Relaxed structures: I-42d CuInTe2(103) on Fm-3m CrN(100)

1 cell of CuInTe2(103) on 4 of CrN(100), with [010] along [011]; the film is strained by +3.0% and −3.8% in the plane and +1.1% along its normal. The learned potential PET-MAD placed the film on the substrate, for up to three pairs of terminations. DFT then relaxed up to 6 Å on each side of the interface, with the rest of the substrate held and the rest of the film rigid, and the same atoms of each slab alone.

The strained slab of I-42d CuInTe2(103) alone (14 Cu, 14 In and 28 Te atoms), relaxed in r2SCAN+rVV10:
56
Lattice="-5.9706 0 0 -2.9853 -11.531 0 0 0 38.4" pbc="T T F"
Te -2.811 -2.15 7.21
Cu -4.328 -3.829 8.025
Te -5.674 -9.666 8.145
Cu -3.935 -0.29 8.523
In -7.006 -7.643 9.283
Te -5.892 -5.041 9.421
In -1.606 -2.713 9.633
Te -5.943 -0.406 10.061
Cu -4.6 -9.919 10.476
Te -3.21 -7.727 11.022
Cu -4.417 -5.475 11.495
Te -2.969 -3.414 12.013
In -4.473 -1.055 12.342
Te -5.752 -10.375 12.774
In -7.439 -8.154 13.207
Te -5.961 -5.769 13.528
Cu -1.468 -3.723 14.083
Te -6.18 -1.508 14.513
Cu -4.451 -10.821 14.944
Te -2.978 -8.775 15.499
In -4.457 -6.387 15.82
Te -2.767 -4.169 16.255
In -4.454 -1.948 16.688
Te -5.962 -11.094 17.008
Cu -7.439 -9.048 17.564
Te -6.18 -6.833 17.994
Cu -1.465 -4.615 18.425
Te -5.963 -2.569 18.98
In -1.471 -0.181 19.301
Te -2.767 -9.494 19.736
In -4.454 -7.273 20.169
Te -2.976 -4.888 20.489
Cu -4.454 -2.842 21.045
Te -3.195 -0.627 21.474
Cu -7.436 -9.94 21.906
Te -5.963 -7.894 22.461
In -1.471 -5.506 22.782
Te -5.752 -3.288 23.216
In -1.469 -1.067 23.65
Te -2.976 -10.213 23.97
Cu -4.454 -8.167 24.525
Te -3.195 -5.952 24.955
Cu -4.451 -3.734 25.387
Te -2.989 -1.674 25.944
In -7.45 -10.82 26.24
Te -5.704 -8.651 26.705
In -7.456 -6.509 27.152
Te -6.1 -3.989 27.368
Cu -1.578 -1.92 28.11
Te -3.191 -11.246 28.421
Cu -4.54 -9.034 29.005
In -4.025 -4.5 29.108
Te -2.91 -6.991 29.526
In -6.921 -11.451 30.083
Te -2.717 -2.429 30.385
Te -5.795 -9.338 31.206

The interface (88 Cr, 14 Cu, 14 In, 88 N and 28 Te atoms), relaxed in r2SCAN+rVV10:
232
Lattice="-5.9706 0 0 -2.9853 -11.531 0 0 0 60.48" pbc="T T F"
N -7.463 -11.133 6.702
N -4.478 -11.133 6.702
Cr -5.971 -9.692 6.702
Cr -2.985 -9.692 6.702
N -7.463 -8.251 6.702
N -4.478 -8.251 6.702
Cr -5.971 -6.809 6.702
Cr -2.985 -6.809 6.702
N -4.478 -5.368 6.702
N -1.493 -5.368 6.702
Cr -5.971 -3.927 6.702
Cr -2.985 -3.927 6.702
N -4.478 -2.485 6.702
N -1.493 -2.485 6.702
Cr -5.971 -1.044 6.702
Cr -2.985 -1.044 6.702
Cr -7.463 -11.029 8.774
Cr -4.478 -11.029 8.774
N -5.971 -9.588 8.774
N -2.985 -9.588 8.774
Cr -7.463 -8.146 8.774
Cr -4.478 -8.146 8.774
N -5.971 -6.705 8.774
N -2.985 -6.705 8.774
Cr -4.478 -5.264 8.774
Cr -1.493 -5.264 8.774
N -5.971 -3.822 8.774
N -2.985 -3.822 8.774
Cr -4.478 -2.381 8.774
Cr -1.493 -2.381 8.774
N -5.971 -0.94 8.774
N -2.985 -0.94 8.774
N -7.463 -10.925 10.846
N -4.478 -10.925 10.846
Cr -5.971 -9.483 10.846
Cr -2.985 -9.483 10.846
N -7.463 -8.042 10.846
N -4.478 -8.042 10.846
Cr -5.971 -6.601 10.846
Cr -2.985 -6.601 10.846
N -4.478 -5.159 10.846
N -1.493 -5.159 10.846
Cr -5.971 -3.718 10.846
Cr -2.985 -3.718 10.846
N -4.478 -2.276 10.846
N -1.493 -2.276 10.846
Cr -5.971 -0.835 10.846
Cr -2.985 -0.835 10.846
Cr -7.463 -10.82 12.919
Cr -4.478 -10.82 12.919
N -5.971 -9.379 12.919
N -2.985 -9.379 12.919
Cr -7.463 -7.938 12.919
Cr -4.478 -7.938 12.919
N -5.971 -6.496 12.919
N -2.985 -6.496 12.919
Cr -4.478 -5.055 12.919
Cr -1.493 -5.055 12.919
N -5.971 -3.614 12.919
N -2.985 -3.614 12.919
Cr -4.478 -2.172 12.919
Cr -1.493 -2.172 12.919
N -5.971 -0.731 12.919
N -2.985 -0.731 12.919
N -7.463 -10.716 14.991
N -4.478 -10.716 14.991
Cr -5.971 -9.275 14.991
Cr -2.985 -9.275 14.991
N -7.463 -7.833 14.991
N -4.478 -7.833 14.991
Cr -5.971 -6.392 14.991
Cr -2.985 -6.392 14.991
N -4.478 -4.95 14.991
N -1.493 -4.95 14.991
Cr -5.971 -3.509 14.991
Cr -2.985 -3.509 14.991
N -4.478 -2.068 14.991
N -1.493 -2.068 14.991
Cr -5.971 -0.626 14.991
Cr -2.985 -0.626 14.991
Cr -7.463 -10.612 17.063
Cr -4.478 -10.612 17.063
N -5.971 -9.17 17.063
N -2.985 -9.17 17.063
Cr -7.463 -7.729 17.063
Cr -4.478 -7.729 17.063
N -5.971 -6.287 17.063
N -2.985 -6.287 17.063
Cr -4.478 -4.846 17.063
Cr -1.493 -4.846 17.063
N -5.971 -3.405 17.063
N -2.985 -3.405 17.063
Cr -4.478 -1.963 17.063
Cr -1.493 -1.963 17.063
N -5.971 -0.522 17.063
N -2.985 -0.522 17.063
N -7.463 -10.507 19.136
N -4.478 -10.507 19.136
Cr -5.971 -9.066 19.136
Cr -2.985 -9.066 19.136
N -7.463 -7.624 19.136
N -4.478 -7.624 19.136
Cr -5.971 -6.183 19.136
Cr -2.985 -6.183 19.136
N -4.478 -4.742 19.136
N -1.493 -4.742 19.136
Cr -5.971 -3.3 19.136
Cr -2.985 -3.3 19.136
N -4.478 -1.859 19.136
N -1.493 -1.859 19.136
Cr -5.971 -0.418 19.136
Cr -2.985 -0.418 19.136
Cr -7.463 -10.403 21.208
Cr -4.478 -10.403 21.208
N -5.971 -8.961 21.208
N -2.985 -8.961 21.208
Cr -7.463 -7.52 21.208
Cr -4.478 -7.52 21.208
N -5.971 -6.079 21.208
N -2.985 -6.079 21.208
Cr -4.478 -4.637 21.208
Cr -1.493 -4.637 21.208
N -5.971 -3.196 21.208
N -2.985 -3.196 21.208
Cr -4.478 -1.755 21.208
Cr -1.493 -1.755 21.208
N -5.971 -0.313 21.208
N -2.985 -0.313 21.208
N -7.463 -7.417 23.24
N -4.478 -7.418 23.246
N -4.479 -4.529 23.249
N -7.467 -10.304 23.254
N -4.473 -10.304 23.262
Cr -5.97 -8.867 23.282
Cr -2.985 -8.861 23.263
Cr -5.97 -5.98 23.261
Cr -2.984 -5.977 23.273
N -1.49 -4.53 23.252
Cr -5.97 -3.099 23.288
Cr -2.984 -3.094 23.269
N -4.476 -1.65 23.269
N -1.494 -1.65 23.277
Cr -5.971 -0.211 23.275
Cr -2.985 -0.211 23.27
Cr -7.457 -10.18 25.346
N -5.968 -8.75 25.325
Cr -7.455 -7.312 25.327
Cr -4.482 -7.315 25.344
N -2.988 -5.86 25.316
Cr -4.47 -4.426 25.342
Cr -1.498 -4.437 25.348
Cr -4.484 -10.18 25.358
N -2.986 -8.761 25.361
N -5.966 -5.878 25.353
N -5.971 -2.98 25.372
N -2.982 -2.997 25.371
Cr -4.487 -1.544 25.364
Cr -1.483 -1.544 25.37
N -5.972 -0.117 25.392
N -2.983 -0.112 25.377
Cr -5.971 -11.518 27.347
N -7.471 -10.096 27.348
Cr -2.99 -8.647 27.342
N -7.47 -7.201 27.306
N -4.465 -7.202 27.347
Cr -5.929 -5.767 27.329
N -1.482 -4.323 27.346
Cr -2.982 -2.876 27.343
Cr -8.95 -11.515 27.387
N -4.478 -10.086 27.384
Cr -2.975 -5.776 27.378
N -4.466 -4.332 27.353
N -4.463 -1.442 27.404
N -1.503 -1.441 27.437
Cr -5.991 -8.622 27.451
Cr -5.958 -2.912 27.458
In -1.842 -5.865 29.933
Te -6.396 -8.293 30.072
Te -6.06 -3.557 30.277
Te -3.028 -10.479 30.819
In -1.547 -1.311 31.071
Cu -4.526 -8.581 31.734
Te -3.534 -6.244 32.172
Cu -4.792 -4.024 32.465
Te -3.33 -1.993 33.108
In -7.732 -11.066 33.32
Te -5.974 -8.938 33.855
In -7.684 -6.702 34.237
Te -6.244 -4.301 34.576
Cu -1.722 -2.272 35.116
Te -0.462 -0.057 35.546
Cu -4.704 -9.37 35.978
Te -3.231 -7.323 36.532
In -4.71 -4.936 36.853
Te -3.02 -2.718 37.288
In -4.707 -0.497 37.721
Te -6.215 -9.643 38.041
Cu -7.692 -7.597 38.597
Te -6.433 -5.382 39.027
Cu -1.719 -3.164 39.458
Te -6.217 -1.117 40.013
In -4.71 -10.261 40.334
Te -3.02 -8.043 40.769
In -4.707 -5.822 41.202
Te -3.229 -3.436 41.522
Cu -4.707 -1.391 42.078
Te -6.433 -10.707 42.508
Cu -7.689 -8.489 42.939
Te -6.217 -6.442 43.494
In -1.724 -4.055 43.815
Te -6.005 -1.837 44.25
In -4.707 -11.147 44.683
Te -3.229 -8.761 45.003
Cu -4.707 -6.716 45.559
Te -3.448 -4.5 45.988
Cu -4.704 -2.283 46.42
Te -3.231 -0.236 46.975
In -7.695 -9.38 47.296
Te -6.005 -7.162 47.73
In -1.747 -4.956 48.162
Te -6.199 -2.608 48.492
Cu -1.663 -0.529 49
Te -3.477 -9.795 49.477
Cu -4.896 -7.62 50.044
Te -3.226 -5.59 50.438
In -4.834 -3.273 50.875
Te -3.151 -0.956 51.069
In -7.25 -9.878 51.189
Cu -7.191 -5.711 51.995
Te -5.932 -7.868 52.395
Cu -1.602 -2.197 52.472
Te -6.03 -3.858 53.3

The strained slab of I-42d CuInTe2(103) alone (14 Cu, 14 In and 28 Te atoms), relaxed in r2SCAN+rVV10:
56
Lattice="-5.9706 0 0 -2.9853 -11.531 0 0 0 38.4" pbc="T T F"
Te -5.761 -8.307 7.237
Te -5.653 -3.658 8.043
In -6.865 -6.174 8.32
Te -2.83 -10.627 8.878
In -1.012 -1.573 9.279
Cu -4.462 -8.638 9.404
Te -3.139 -6.397 9.971
Cu -4.484 -4.194 10.293
Te -3.054 -2.127 11.04
In -7.398 -11.132 11.258
Te -5.642 -8.989 11.695
In -7.397 -6.82 12.158
Te -5.912 -4.431 12.453
Cu -1.413 -2.383 13.019
Te -0.154 -0.167 13.448
Cu -4.396 -9.48 13.88
Te -2.923 -7.434 14.434
In -4.402 -5.046 14.756
Te -2.712 -2.829 15.19
In -4.399 -0.607 15.623
Te -5.907 -9.753 15.944
Cu -7.384 -7.708 16.499
Te -6.125 -5.492 16.929
Cu -1.41 -3.274 17.36
Te -5.908 -1.228 17.915
In -4.402 -10.371 18.236
Te -2.712 -8.153 18.671
In -4.399 -5.932 19.104
Te -2.921 -3.547 19.424
Cu -4.399 -1.502 19.98
Te -6.125 -10.817 20.41
Cu -7.381 -8.599 20.841
Te -5.908 -6.553 21.396
In -1.416 -4.165 21.717
Te -5.697 -1.947 22.152
In -4.399 -11.257 22.585
Te -2.921 -8.872 22.905
Cu -4.399 -6.827 23.461
Te -3.14 -4.611 23.89
Cu -4.396 -2.393 24.322
Te -2.923 -0.347 24.877
In -7.387 -9.49 25.198
Te -5.697 -7.272 25.633
In -1.439 -5.066 26.064
Te -5.891 -2.718 26.394
Cu -1.354 -0.64 26.902
Te -3.169 -9.905 27.38
Cu -4.587 -7.731 27.947
Te -2.918 -5.701 28.341
In -4.526 -3.384 28.777
Te -2.842 -1.066 28.971
In -6.942 -9.989 29.091
Cu -6.883 -5.822 29.897
Te -5.624 -7.979 30.297
Cu -1.294 -2.308 30.374
Te -5.721 -3.968 31.203
